Relaxed structures: V5RhSi2

In V5RhSi2, one Rh atom in 4 was replaced by Cu or Ru. All runs used one cell of 32 atoms, in which the atoms and the lattice relaxed.

V5RhSi2 (P-4m2), relaxed in HSE06:
{"group": "P-4m2", "cell": {"a": 4.622, "c": 4.707}, "sites": [["Rh", "1d", 0, 0, 0.5], ["Si", "2g", 0, 0.5, 0.7569], ["V", "1a", 0, 0, 0], ["V", "4k", 0.2526, 0.5, 0.2448]]}

V5RhSi2 (P-4m2), relaxed in HISS:
{"group": "P-4m2", "cell": {"a": 4.603, "c": 4.687}, "sites": [["Rh", "1d", 0, 0, 0.5], ["Si", "2g", 0, 0.5, 0.7572], ["V", "1a", 0, 0, 0], ["V", "4k", 0.2533, 0.5, 0.2447]]}

Cu substituting for Rh in V5RhSi2 (P-4m2), 1 in 4, relaxed in r2SCAN:
{"group": "I-4m2", "cell": {"a": 9.271, "c": 9.473}, "sites": [["Cu", "2b", 0, 0, 0.5], ["Rh", "2a", 0, 0, 0], ["Rh", "4f", 0, 0.5, 0.5003], ["Si", "8i", 0, 0.2477, 0.3715], ["Si", "8i", 0, 0.2507, 0.872], ["V", "2c", 0, 0.5, 0.25], ["V", "2d", 0, 0.5, 0.75], ["V", "4e", 0, 0, 0.248], ["V", "16j", 0.1256, 0.2492, 0.6279], ["V", "16j", 0.126, 0.2505, 0.1269]]}

Cu substituting for Rh in V5RhSi2 (P-4m2), 1 in 4, relaxed in PBEsol:
{"group": "I-4m2", "cell": {"a": 9.212, "c": 9.451}, "sites": [["Cu", "2b", 0, 0, 0.5], ["Rh", "2a", 0, 0, 0], ["Rh", "4f", 0, 0.5, 0.5003], ["Si", "8i", 0, 0.2476, 0.3712], ["Si", "8i", 0, 0.2506, 0.8721], ["V", "2c", 0, 0.5, 0.25], ["V", "2d", 0, 0.5, 0.75], ["V", "4e", 0, 0, 0.2482], ["V", "16j", 0.1254, 0.2491, 0.6278], ["V", "16j", 0.126, 0.2505, 0.1267]]}

Cu substituting for Rh in V5RhSi2 (P-4m2), 1 in 4, relaxed in HSE06:
{"group": "I-4m2", "cell": {"a": 9.237, "c": 9.426}, "sites": [["Cu", "2b", 0, 0, 0.5], ["Rh", "2a", 0, 0, 0], ["Rh", "4f", 0, 0.5, 0.5001], ["Si", "8i", 0, 0.248, 0.3721], ["Si", "8i", 0, 0.2512, 0.8722], ["V", "2c", 0, 0.5, 0.25], ["V", "2d", 0, 0.5, 0.75], ["V", "4e", 0, 0, 0.2469], ["V", "16j", 0.1259, 0.2493, 0.6284], ["V", "16j", 0.126, 0.2504, 0.1275]]}

Cu substituting for Rh in V5RhSi2 (P-4m2), 1 in 4, relaxed in HISS:
{"group": "I-4m2", "cell": {"a": 9.204, "c": 9.379}, "sites": [["Cu", "2b", 0, 0, 0.5], ["Rh", "2a", 0, 0, 0], ["Rh", "4f", 0, 0.5, 0.5001], ["Si", "8i", 0, 0.2488, 0.3729], ["Si", "8i", 0, 0.2513, 0.8722], ["V", "2c", 0, 0.5, 0.25], ["V", "2d", 0, 0.5, 0.75], ["V", "4e", 0, 0, 0.2466], ["V", "16j", 0.126, 0.2503, 0.1279], ["V", "16j", 0.1262, 0.2495, 0.6284]]}

Ru substituting for Rh in V5RhSi2 (P-4m2), 1 in 4, relaxed in r2SCAN:
{"group": "I-4m2", "cell": {"a": 9.287, "c": 9.446}, "sites": [["Rh", "2a", 0, 0, 0], ["Rh", "4f", 0, 0.5, 0.5003], ["Ru", "2b", 0, 0, 0.5], ["Si", "8i", 0, 0.2493, 0.8707], ["Si", "8i", 0, 0.2496, 0.3712], ["V", "2c", 0, 0.5, 0.25], ["V", "2d", 0, 0.5, 0.75], ["V", "4e", 0, 0, 0.2531], ["V", "16j", 0.1259, 0.2496, 0.6264], ["V", "16j", 0.126, 0.25, 0.1267]]}

Ru substituting for Rh in V5RhSi2 (P-4m2), 1 in 4, relaxed in PBEsol:
{"group": "I-4m2", "cell": {"a": 9.231, "c": 9.419}, "sites": [["Rh", "2a", 0, 0, 0], ["Rh", "4f", 0, 0.5, 0.5003], ["Ru", "2b", 0, 0, 0.5], ["Si", "8i", 0, 0.2492, 0.8706], ["Si", "8i", 0, 0.2497, 0.3712], ["V", "2c", 0, 0.5, 0.25], ["V", "2d", 0, 0.5, 0.75], ["V", "4e", 0, 0, 0.2532], ["V", "16j", 0.1259, 0.25, 0.1265], ["V", "16j", 0.1259, 0.2497, 0.6262]]}

Ru substituting for Rh in V5RhSi2 (P-4m2), 1 in 4, relaxed in HSE06:
{"group": "I-4m2", "cell": {"a": 9.247, "c": 9.397}, "sites": [["Rh", "2a", 0, 0, 0], ["Rh", "4f", 0, 0.5, 0.5003], ["Ru", "2b", 0, 0, 0.5], ["Si", "8i", 0, 0.2494, 0.8707], ["Si", "8i", 0, 0.2498, 0.371], ["V", "2c", 0, 0.5, 0.25], ["V", "2d", 0, 0.5, 0.75], ["V", "4e", 0, 0, 0.2533], ["V", "16j", 0.1261, 0.2493, 0.6268], ["V", "16j", 0.1263, 0.25, 0.127]]}

Ru substituting for Rh in V5RhSi2 (P-4m2), 1 in 4, relaxed in HISS:
{"group": "I-4m2", "cell": {"a": 9.207, "c": 9.36}, "sites": [["Rh", "2a", 0, 0, 0], ["Rh", "4f", 0, 0.5, 0.5003], ["Ru", "2b", 0, 0, 0.5], ["Si", "8i", 0, 0.2497, 0.8707], ["Si", "8i", 0, 0.2499, 0.3711], ["V", "2c", 0, 0.5, 0.25], ["V", "2d", 0, 0.5, 0.75], ["V", "4e", 0, 0, 0.2532], ["V", "16j", 0.1265, 0.2491, 0.6269], ["V", "16j", 0.1266, 0.2498, 0.1272]]}
